Relaxed structures: Pm-3m HoMg(100) on Pmc21 AlGaN2(010) [wurtzite (10-10)]

7 cells of HoMg(100) on 6 of AlGaN2(010), with [012] along [20-1]; the film is strained by +0.7% and −4.0% in the plane and +2.4% along its normal. The learned potential PET-MAD placed the film on the substrate, for up to three pairs of terminations. DFT then relaxed up to 6 Å on each side of the interface, with the rest of the substrate held and the rest of the film rigid, and the same atoms of each slab alone.

The interface (48 Al, 48 Ga, 28 Ho, 28 Mg and 96 N atoms), relaxed in r2SCAN+rVV10:
248
Lattice="6.2829 5.0877 0 -6.2829 10.1755 0 0 0 50.4" pbc="T T F"
N 0 1.965 7.287
N -3.141 7.053 7.287
N 0 7.053 7.287
N 3.142 7.053 7.287
N -3.141 12.14 7.287
N 0 12.14 7.287
Ga 0 0.17 7.501
Ga -3.142 5.258 7.501
Ga 0 5.258 7.501
Ga 3.141 5.258 7.501
Ga -3.142 10.345 7.501
Ga 0 10.345 7.501
Al 1.572 2.531 8.05
Al -1.57 7.619 8.05
Al 1.572 7.619 8.05
Al 4.713 7.619 8.05
Al -1.57 12.707 8.05
Al 1.572 12.707 8.05
N -1.57 4.422 8.156
N 1.571 4.422 8.156
N 4.713 4.422 8.156
N -4.712 9.51 8.156
N -1.57 9.51 8.156
N 1.571 9.51 8.156
N 1.57 1.895 9.892
N -1.571 6.983 9.892
N 1.57 6.983 9.892
N 4.712 6.983 9.892
N -1.571 12.07 9.892
N 1.57 12.07 9.892
Al -1.571 5.1 9.976
Al 1.571 5.1 9.976
Al 4.712 5.1 9.976
Al -4.712 10.187 9.976
Al -1.571 10.187 9.976
Al 1.571 10.187 9.976
Ga 0 2.53 10.819
N 0 4.499 10.801
N 3.141 4.499 10.801
Ga -3.142 7.618 10.819
Ga -0.001 7.618 10.819
Ga 3.141 7.618 10.819
N -3.142 9.587 10.801
N 0 9.587 10.801
N 3.141 9.587 10.801
Ga -3.142 12.706 10.819
Ga -0.001 12.706 10.819
N 0 14.674 10.801
Ga 0 0.002 12.659
N 0 1.963 12.688
Ga -3.142 5.09 12.659
Ga 0 5.09 12.659
Ga 3.142 5.09 12.659
N -3.142 7.051 12.688
N 0 7.051 12.688
N 3.141 7.051 12.688
Ga -3.142 10.178 12.659
Ga 0 10.178 12.659
N -3.142 12.139 12.688
N 0 12.139 12.688
Al -1.571 2.544 13.56
Al 1.571 2.544 13.56
N -1.571 4.433 13.597
N 1.571 4.433 13.597
N 4.712 4.433 13.597
Al -4.712 7.632 13.56
Al -1.571 7.632 13.56
Al 1.571 7.632 13.56
N -4.712 9.52 13.597
N -1.571 9.52 13.597
N 1.571 9.52 13.597
Al -1.571 12.72 13.56
N 1.571 1.889 15.325
N -1.571 6.976 15.325
N 1.571 6.976 15.325
N 4.712 6.976 15.325
N -1.571 12.064 15.325
N 1.571 12.064 15.325
Al -1.571 5.088 15.362
Al 1.571 5.088 15.362
Al 4.712 5.088 15.362
Al -4.712 10.176 15.362
Al -1.571 10.176 15.362
Al 1.571 10.176 15.362
N 0 4.507 16.235
N 3.142 4.507 16.235
N -3.142 9.595 16.235
N 0 9.595 16.235
N 3.142 9.595 16.235
N 0 14.683 16.235
Ga 0 2.546 16.263
Ga 3.142 2.546 16.263
Ga -3.142 7.634 16.263
Ga 0 7.634 16.263
Ga 3.142 7.634 16.263
Ga 0 12.722 16.263
Ga 0 0.002 18.094
N 0 1.963 18.123
Ga -3.142 5.09 18.094
Ga 0 5.09 18.094
Ga 3.142 5.09 18.094
N -3.142 7.051 18.123
N 0 7.051 18.123
N 3.141 7.051 18.123
Ga -3.142 10.178 18.094
Ga 0 10.178 18.094
N -3.142 12.139 18.123
N 0 12.139 18.123
Al -1.571 2.544 18.995
Al 1.571 2.544 18.995
N -1.571 4.433 19.032
N 1.571 4.433 19.032
N 4.712 4.433 19.032
Al -4.712 7.632 18.995
Al -1.571 7.632 18.995
Al 1.571 7.632 18.995
N -4.712 9.52 19.032
N -1.571 9.52 19.032
N 1.571 9.52 19.032
Al -1.571 12.72 18.995
N 1.571 1.889 20.76
Al -1.571 5.088 20.797
Al 1.571 5.088 20.797
Al 4.712 5.088 20.797
N -1.571 6.976 20.76
N 1.571 6.976 20.76
N 4.712 6.976 20.76
Al -4.712 10.176 20.797
Al -1.571 10.176 20.797
Al 1.571 10.176 20.797
N -1.571 12.064 20.76
N 1.571 12.064 20.76
Ga 0 2.546 21.699
Ga 3.142 2.546 21.699
N 0 4.507 21.67
N 3.142 4.507 21.67
Ga -3.142 7.634 21.699
Ga 0 7.634 21.699
Ga 3.142 7.634 21.699
N -3.142 9.595 21.67
N 0 9.595 21.67
N 3.142 9.595 21.67
Ga 0 12.722 21.699
N 0 14.683 21.67
N -0.005 1.953 23.538
Ga -0.017 5.101 23.509
Ga 3.143 5.092 23.52
Ga -6.274 10.168 23.531
Ga -3.136 10.176 23.52
Ga 0.03 10.189 23.515
Ga 3.131 10.188 23.524
N -3.155 7.051 23.561
N -0.007 7.053 23.557
N 3.126 7.054 23.55
N -3.128 12.13 23.554
N 0.007 12.14 23.572
Al 1.569 2.538 24.398
N 1.549 4.422 24.404
N 4.711 4.417 24.444
Al -1.583 7.621 24.435
Al 1.562 7.643 24.441
Al 4.708 7.634 24.404
N -1.537 9.507 24.412
N -1.585 4.438 24.459
Al -4.714 7.645 24.474
N -4.694 9.531 24.466
N 1.581 9.539 24.508
Al -1.57 12.708 24.462
Al 1.494 5.052 26.146
N 4.716 6.961 26.133
Al -1.481 10.12 26.147
N 1.585 1.914 26.151
Al -1.633 5.074 26.219
Al 4.716 5.084 26.196
N 1.532 6.938 26.184
N -1.636 6.958 26.201
Al -4.631 10.196 26.238
Al 1.591 10.208 26.284
N -1.565 12.047 26.262
N 1.556 12.098 26.26
N 3.095 4.555 27.033
N -3.033 9.673 27.1
N 0.026 14.765 27.082
Ga 0.033 2.431 27.184
Ga 3.078 2.588 27.213
N -0.033 4.499 27.159
Ga -0.065 7.433 27.226
Ga 3.177 7.433 27.179
N 0.035 9.595 27.247
Ga -3.184 7.679 27.331
N 3.149 9.497 27.273
Ga -0.046 12.781 27.281
Ho -1.966 10.793 28.796
Ho -1.274 4.163 28.98
Ho 2.416 5.001 29.041
Ho 1.496 8.968 28.964
Ho 0.038 0.176 29.163
Ho 1.344 12.186 29.816
Ho -1.698 7.554 29.866
Mg 1.536 2.527 31.093
Mg 3.932 7.016 31.202
Mg -1.492 13.37 31.152
Mg 0.59 6.241 31.419
Mg -3.808 9.497 31.37
Mg -3.052 5.302 31.529
Mg -0.363 9.944 31.522
Ho 0.018 0.412 33.136
Ho -0.726 3.981 33.19
Ho 2.792 4.767 33.283
Ho 0.973 12.206 33.292
Ho -1.748 7.676 33.361
Ho 1.842 8.378 33.37
Ho -2.609 11.413 33.426
Mg 1.423 2.62 35.215
Mg -3.065 5.528 35.215
Mg 0.525 6.254 35.215
Mg 4.115 6.981 35.215
Mg -3.963 9.162 35.215
Mg -0.372 9.889 35.215
Mg -1.27 13.523 35.215
Ho 0.076 0.44 37.143
Ho -0.821 4.074 37.143
Ho 2.769 4.801 37.143
Ho -1.719 7.708 37.143
Ho 1.871 8.435 37.143
Ho -2.616 11.342 37.143
Ho 0.974 12.069 37.143
Mg 1.424 2.62 39.085
Mg -3.063 5.527 39.085
Mg 0.527 6.254 39.085
Mg 4.117 6.981 39.085
Mg -3.961 9.161 39.085
Mg -0.371 9.888 39.085
Mg -1.268 13.522 39.085
Ho 0.076 0.439 41.057
Ho -0.822 4.073 41.057
Ho 2.768 4.8 41.057
Ho -1.72 7.707 41.057
Ho 1.871 8.434 41.057
Ho -2.617 11.341 41.057
Ho 0.973 12.068 41.057
Mg 1.424 2.62 43.077
Mg -3.064 5.527 43.077
Mg 0.526 6.254 43.077
Mg 4.116 6.981 43.077
Mg -3.962 9.161 43.077
Mg -0.372 9.888 43.077
Mg -1.269 13.522 43.077

The strained slab of Pm-3m HoMg(100) alone (28 Ho and 28 Mg atoms), relaxed in r2SCAN+rVV10:
56
Lattice="6.2829 5.0877 0 -6.2829 10.1755 0 0 0 26.88" pbc="T T F"
Ho 0.043 0.564 6.755
Ho -0.854 4.198 6.755
Ho 2.736 4.925 6.755
Ho -1.752 7.832 6.755
Ho 1.838 8.559 6.755
Ho -2.65 11.466 6.755
Ho 0.941 12.193 6.755
Mg 1.389 2.744 8.592
Mg -3.098 5.652 8.592
Mg 0.492 6.378 8.592
Mg 4.082 7.105 8.592
Mg -3.996 9.286 8.592
Mg -0.406 10.012 8.592
Mg -1.303 13.647 8.592
Ho 0.043 0.564 10.486
Ho -0.854 4.198 10.486
Ho 2.736 4.925 10.486
Ho -1.752 7.832 10.486
Ho 1.838 8.559 10.486
Ho -2.65 11.466 10.486
Ho 0.941 12.193 10.486
Mg 1.39 2.744 12.426
Mg -3.098 5.652 12.426
Mg 0.492 6.378 12.426
Mg 4.082 7.105 12.426
Mg -3.996 9.286 12.426
Mg -0.406 10.013 12.426
Mg -1.303 13.647 12.426
Ho 0.043 0.564 14.353
Ho -0.854 4.198 14.353
Ho 2.736 4.925 14.353
Ho -1.752 7.832 14.353
Ho 1.838 8.559 14.353
Ho -2.649 11.466 14.353
Ho 0.941 12.193 14.353
Mg 1.391 2.744 16.295
Mg -3.096 5.651 16.295
Mg 0.494 6.378 16.295
Mg 4.084 7.105 16.295
Mg -3.994 9.285 16.295
Mg -0.404 10.012 16.295
Mg -1.301 13.646 16.295
Ho 0.043 0.563 18.267
Ho -0.855 4.197 18.267
Ho 2.735 4.923 18.267
Ho -1.753 7.831 18.267
Ho 1.838 8.558 18.267
Ho -2.65 11.465 18.267
Ho 0.94 12.192 18.267
Mg 1.391 2.744 20.287
Mg -3.097 5.651 20.287
Mg 0.493 6.378 20.287
Mg 4.083 7.105 20.287
Mg -3.995 9.285 20.287
Mg -0.405 10.012 20.287
Mg -1.302 13.646 20.287

The interface (48 Al, 48 Ga, 28 Ho, 28 Mg and 96 N atoms), relaxed in r2SCAN+rVV10:
248
Lattice="6.2829 5.0877 0 -6.2829 10.1755 0 0 0 50.4" pbc="T T F"
N 0 1.965 7.457
N -3.141 7.053 7.457
N 0 7.053 7.457
N 3.142 7.053 7.457
N -3.141 12.14 7.457
N 0 12.14 7.457
Ga 0 0.17 7.671
Ga -3.142 5.258 7.671
Ga 0 5.258 7.671
Ga 3.141 5.258 7.671
Ga -3.142 10.345 7.671
Ga 0 10.345 7.671
Al 1.572 2.531 8.22
Al -1.57 7.619 8.22
Al 1.572 7.619 8.22
Al 4.713 7.619 8.22
Al -1.57 12.707 8.22
Al 1.572 12.707 8.22
N -1.57 4.422 8.326
N 1.571 4.422 8.326
N 4.713 4.422 8.326
N -4.712 9.51 8.326
N -1.57 9.51 8.326
N 1.571 9.51 8.326
N 1.57 1.895 10.061
Al -1.571 5.1 10.145
Al 1.571 5.1 10.145
Al 4.712 5.1 10.145
N -1.571 6.983 10.061
N 1.57 6.983 10.061
N 4.712 6.983 10.061
Al -4.712 10.187 10.145
Al -1.571 10.187 10.145
Al 1.571 10.187 10.145
N -1.571 12.07 10.061
N 1.57 12.07 10.061
Ga 0 2.53 10.989
N 0 4.499 10.971
N 3.141 4.499 10.971
Ga -3.142 7.618 10.989
Ga -0.001 7.618 10.989
Ga 3.141 7.618 10.989
N -3.142 9.587 10.971
N 0 9.587 10.971
N 3.141 9.587 10.971
Ga -3.142 12.706 10.989
Ga -0.001 12.706 10.989
N 0 14.674 10.971
Ga 0 0.002 12.829
Ga -3.142 5.09 12.829
Ga 0 5.09 12.829
Ga 3.142 5.09 12.829
Ga -3.142 10.178 12.829
Ga 0 10.178 12.829
N 0 1.963 12.858
N -3.142 7.051 12.858
N 0 7.051 12.858
N 3.141 7.051 12.858
N -3.142 12.139 12.858
N 0 12.139 12.858
Al -1.571 2.544 13.73
Al 1.571 2.544 13.73
Al -4.712 7.632 13.73
Al -1.571 7.632 13.73
Al 1.571 7.632 13.73
Al -1.571 12.72 13.73
N -1.571 4.433 13.767
N 1.571 4.433 13.767
N 4.712 4.433 13.767
N -4.712 9.52 13.767
N -1.571 9.52 13.767
N 1.571 9.52 13.767
N 1.571 1.889 15.495
Al -1.571 5.088 15.532
Al 1.571 5.088 15.532
Al 4.712 5.088 15.532
N -1.571 6.976 15.495
N 1.571 6.976 15.495
N 4.712 6.976 15.495
Al -4.712 10.176 15.532
Al -1.571 10.176 15.532
Al 1.571 10.176 15.532
N -1.571 12.064 15.495
N 1.571 12.064 15.495
Ga 0 2.546 16.433
Ga 3.142 2.546 16.433
N 0 4.507 16.404
N 3.142 4.507 16.404
Ga -3.142 7.634 16.433
Ga 0 7.634 16.433
Ga 3.142 7.634 16.433
N -3.142 9.595 16.404
N 0 9.595 16.404
N 3.142 9.595 16.404
Ga 0 12.722 16.433
N 0 14.683 16.404
Ga 0 0.002 18.264
N 0 1.963 18.293
Ga -3.142 5.09 18.264
Ga 0 5.09 18.264
Ga 3.142 5.09 18.264
N -3.142 7.051 18.293
N 0 7.051 18.293
N 3.141 7.051 18.293
Ga -3.142 10.178 18.264
Ga 0 10.178 18.264
N -3.142 12.139 18.293
N 0 12.139 18.293
Al -1.571 2.544 19.165
Al 1.571 2.544 19.165
N -1.571 4.433 19.202
N 1.571 4.433 19.202
N 4.712 4.433 19.202
Al -4.712 7.632 19.165
Al -1.571 7.632 19.165
Al 1.571 7.632 19.165
N -4.712 9.52 19.202
N -1.571 9.52 19.202
N 1.571 9.52 19.202
Al -1.571 12.72 19.165
N 1.571 1.889 20.93
N -1.571 6.976 20.93
N 1.571 6.976 20.93
N 4.712 6.976 20.93
N -1.571 12.064 20.93
N 1.571 12.064 20.93
Al -1.571 5.088 20.967
Al 1.571 5.088 20.967
Al 4.712 5.088 20.967
Al -4.712 10.176 20.967
Al -1.571 10.176 20.967
Al 1.571 10.176 20.967
N 0 4.507 21.839
N 3.142 4.507 21.839
N -3.142 9.595 21.839
N 0 9.595 21.839
N 3.142 9.595 21.839
N 0 14.683 21.839
Ga 0 2.546 21.868
Ga 3.142 2.546 21.868
Ga -3.142 7.634 21.868
Ga 0 7.634 21.868
Ga 3.142 7.634 21.868
Ga 0 12.722 21.868
N -0.001 1.962 23.729
Ga -3.121 5.09 23.702
Ga 0.016 5.088 23.696
Ga 3.137 5.096 23.677
Ga 6.279 5.091 23.685
N -3.141 7.046 23.73
N 0.003 7.045 23.732
N 3.139 7.054 23.733
Ga -3.152 10.171 23.698
Ga 0.008 10.174 23.693
N -3.149 12.131 23.728
N 0 12.131 23.723
Al 1.57 2.538 24.616
Al -1.566 2.554 24.594
N -1.54 4.438 24.638
N 1.591 4.435 24.627
N 4.696 4.427 24.59
Al -1.573 7.628 24.607
Al 1.563 7.643 24.603
N -4.736 9.52 24.609
N -1.568 9.512 24.59
N 1.591 9.525 24.617
Al -1.572 12.713 24.591
Al 1.565 12.725 24.599
Al 4.667 5.047 26.342
N 1.548 1.85 26.383
Al -1.459 5.062 26.43
Al 1.609 5.07 26.397
N -1.566 6.967 26.397
N 1.551 6.977 26.405
N 4.676 6.951 26.37
Al -4.778 10.136 26.398
Al -1.566 10.169 26.352
Al 1.608 10.192 26.385
N -1.558 12.051 26.358
N 1.572 12.08 26.378
N -3.157 9.594 27.142
Ga 3.114 7.714 27.242
N 0.013 9.629 27.176
N 3.205 9.633 27.249
N 0.107 4.441 27.311
Ga -3.157 7.692 27.338
Ga -3.118 12.599 27.35
N -0.073 14.653 27.262
Ga -0.023 2.472 27.373
N 3.16 4.431 27.363
Ga -0.063 7.716 27.355
Ga 0.005 12.701 27.385
Mg 1.624 4.078 28.922
Mg 4.955 4.559 28.914
Mg -2.741 5.544 29.046
Mg -3.249 10.033 29.071
Mg 0.173 10.262 29.091
Mg 1.3 7.011 29.575
Mg 4.489 7.676 29.66
Ho 1.445 12.691 30.848
Ho 0.664 1.306 30.972
Ho -1.306 8.179 31.035
Ho -2.092 12.188 31.016
Ho -0.326 4.825 31.452
Ho 3.215 5.507 31.546
Ho 2.357 9.158 31.588
Mg -3.48 9.871 33.015
Mg 0.001 10.623 33.09
Mg -0.653 14.241 33.093
Mg -1.571 2.557 33.207
Mg 1.906 3.229 33.224
Mg -2.609 6.334 33.231
Mg 0.929 7.014 33.251
Ho 0.564 1.153 35.096
Ho -0.334 4.787 35.096
Ho 3.256 5.514 35.096
Ho -1.232 8.421 35.096
Ho 2.359 9.148 35.096
Ho -2.129 12.055 35.096
Ho 1.461 12.782 35.096
Mg 1.91 3.333 37.023
Mg -2.578 6.24 37.023
Mg 1.012 6.967 37.023
Mg 4.603 7.694 37.023
Mg -3.475 9.875 37.023
Mg 0.115 10.601 37.023
Mg -0.783 14.236 37.023
Ho 0.559 1.153 38.984
Ho -0.339 4.787 38.984
Ho 3.252 5.514 38.984
Ho -1.236 8.421 38.984
Ho 2.354 9.148 38.984
Ho -2.134 12.055 38.984
Ho 1.456 12.782 38.984
Mg 1.91 3.335 40.946
Mg -2.578 6.242 40.946
Mg 1.012 6.969 40.946
Mg 4.603 7.696 40.946
Mg -3.475 9.876 40.946
Mg 0.115 10.603 40.946
Mg -0.783 14.237 40.946
Ho 0.562 1.153 42.853
Ho -0.336 4.787 42.853
Ho 3.254 5.514 42.853
Ho -1.234 8.421 42.853
Ho 2.357 9.148 42.853
Ho -2.131 12.055 42.853
Ho 1.459 12.782 42.853

The strained slab of Pm-3m HoMg(100) alone (28 Ho and 28 Mg atoms), relaxed in r2SCAN+rVV10:
56
Lattice="6.2829 5.0877 0 -6.2829 10.1755 0 0 0 26.88" pbc="T T F"
Mg 1.935 3.3 6.589
Mg -2.554 6.202 6.589
Mg 1.043 6.925 6.589
Mg 4.62 7.66 6.589
Mg -3.451 9.837 6.589
Mg 0.137 10.57 6.589
Mg -0.756 14.195 6.59
Ho 0.588 1.117 8.639
Ho -0.31 4.749 8.639
Ho 3.281 5.477 8.641
Ho -1.206 8.384 8.639
Ho 2.383 9.111 8.64
Ho -2.104 12.017 8.64
Ho 1.486 12.745 8.64
Mg 1.934 3.297 10.597
Mg -2.553 6.204 10.597
Mg 1.036 6.93 10.597
Mg 4.628 7.657 10.597
Mg -3.451 9.837 10.597
Mg 0.139 10.564 10.597
Mg -0.758 14.199 10.597
Ho 0.588 1.116 12.534
Ho -0.309 4.75 12.534
Ho 3.281 5.477 12.534
Ho -1.207 8.384 12.534
Ho 2.383 9.111 12.534
Ho -2.104 12.018 12.534
Ho 1.486 12.745 12.534
Mg 1.935 3.296 14.462
Mg -2.553 6.204 14.462
Mg 1.037 6.931 14.462
Mg 4.627 7.657 14.462
Mg -3.451 9.838 14.462
Mg 0.14 10.565 14.462
Mg -0.758 14.199 14.462
Ho 0.584 1.116 16.422
Ho -0.314 4.75 16.422
Ho 3.276 5.477 16.422
Ho -1.212 8.384 16.422
Ho 2.379 9.111 16.422
Ho -2.109 12.018 16.422
Ho 1.481 12.745 16.422
Mg 1.935 3.298 18.384
Mg -2.553 6.205 18.384
Mg 1.037 6.932 18.384
Mg 4.627 7.659 18.384
Mg -3.451 9.839 18.384
Mg 0.139 10.566 18.384
Mg -0.758 14.2 18.384
Ho 0.586 1.116 20.292
Ho -0.311 4.75 20.292
Ho 3.279 5.477 20.292
Ho -1.209 8.384 20.292
Ho 2.382 9.111 20.292
Ho -2.106 12.018 20.292
Ho 1.484 12.745 20.292
